Relaxed surfaces of Y11Fe12C18 (I4/mmm)

Miller indices refer to the conventional cell with roughly a = 3.4 Å, c = 84.9 Å. A slab's termination, or an adsorbate's site, needn't be the most stable one. Unless it was free, the lattice is the bulk crystal's, which may come from another functional.

A (001) slab (18 C, 12 Fe and 11 Y atoms, net moment 0.5 μB), relaxed in r2SCAN with the first 30 atoms held:
41
Lattice="3.4226 0 0 0 3.4226 0 0 0 55.7013" pbc="T T F"
Y 0 0 12.799
C 0 0 15.154
Y 1.711 1.711 15.498
C 0 0 16.6
Fe 1.711 0 17.911
Fe 0 1.711 17.911
C 1.711 1.711 18.944
Y 0 0 20.411
C 1.711 1.711 21.878
Fe 1.711 0 22.91
Fe 0 1.711 22.91
C 0 0 24.222
Y 1.711 1.711 25.324
C 0 0 25.668
Y 0 0 28.022
C 1.711 1.711 29.133
Fe 1.711 0 30.387
Fe 0 1.711 30.387
C 0 0 31.734
Y 1.711 1.711 32.83
C 0 0 33.172
Y 0 0 35.543
C 1.711 1.711 36.651
Fe 1.711 0 37.901
Fe 0 1.711 37.901
C 0 0 39.234
Y 1.711 1.711 40.522
C 0 0 40.63
C 1.711 1.711 42.964
Y 0 0 43.072
C 0 0 7.702
Y 1.711 1.711 7.897
C 0 0 9.098
Fe 1.711 0 10.448
Fe 0 1.711 10.448
C 1.711 1.711 11.696
C 1.711 1.711 44.359
Fe 1.711 0 45.704
Fe 0 1.711 45.704
C 0 0 47.007
Y 1.711 1.711 48.021

A (001) slab (18 C, 12 Fe and 11 Y atoms, net moment 0.1 μB), relaxed in r2SCAN with the first 30 atoms held:
41
Lattice="3.4226 0 0 0 3.4226 0 0 0 55.7183" pbc="T T F"
Y 0 0 12.907
C 1.711 1.711 14.374
Fe 1.711 0 15.406
Fe 0 1.711 15.406
C 0 0 16.718
Y 1.711 1.711 17.82
C 0 0 18.164
Y 0 0 20.518
C 1.711 1.711 21.629
Fe 1.711 0 22.883
Fe 0 1.711 22.883
C 0 0 24.23
Y 1.711 1.711 25.326
C 0 0 25.668
Y 0 0 28.039
C 1.711 1.711 29.148
Fe 1.711 0 30.397
Fe 0 1.711 30.397
C 0 0 31.731
Y 1.711 1.711 33.018
C 0 0 33.126
C 1.711 1.711 35.461
Y 0 0 35.568
C 1.711 1.711 36.856
Fe 1.711 0 38.19
Fe 0 1.711 38.19
C 0 0 39.439
Y 1.711 1.711 40.548
C 1.711 1.711 42.919
Y 0 0 43.26
C 0 0 7.71
Y 1.711 1.711 7.884
C 0 0 9.115
Fe 1.711 0 10.421
Fe 0 1.711 10.421
C 1.711 1.711 11.424
C 1.711 1.711 44.356
Fe 1.711 0 45.705
Fe 0 1.711 45.705
C 0 0 46.981
Y 1.711 1.711 48.026
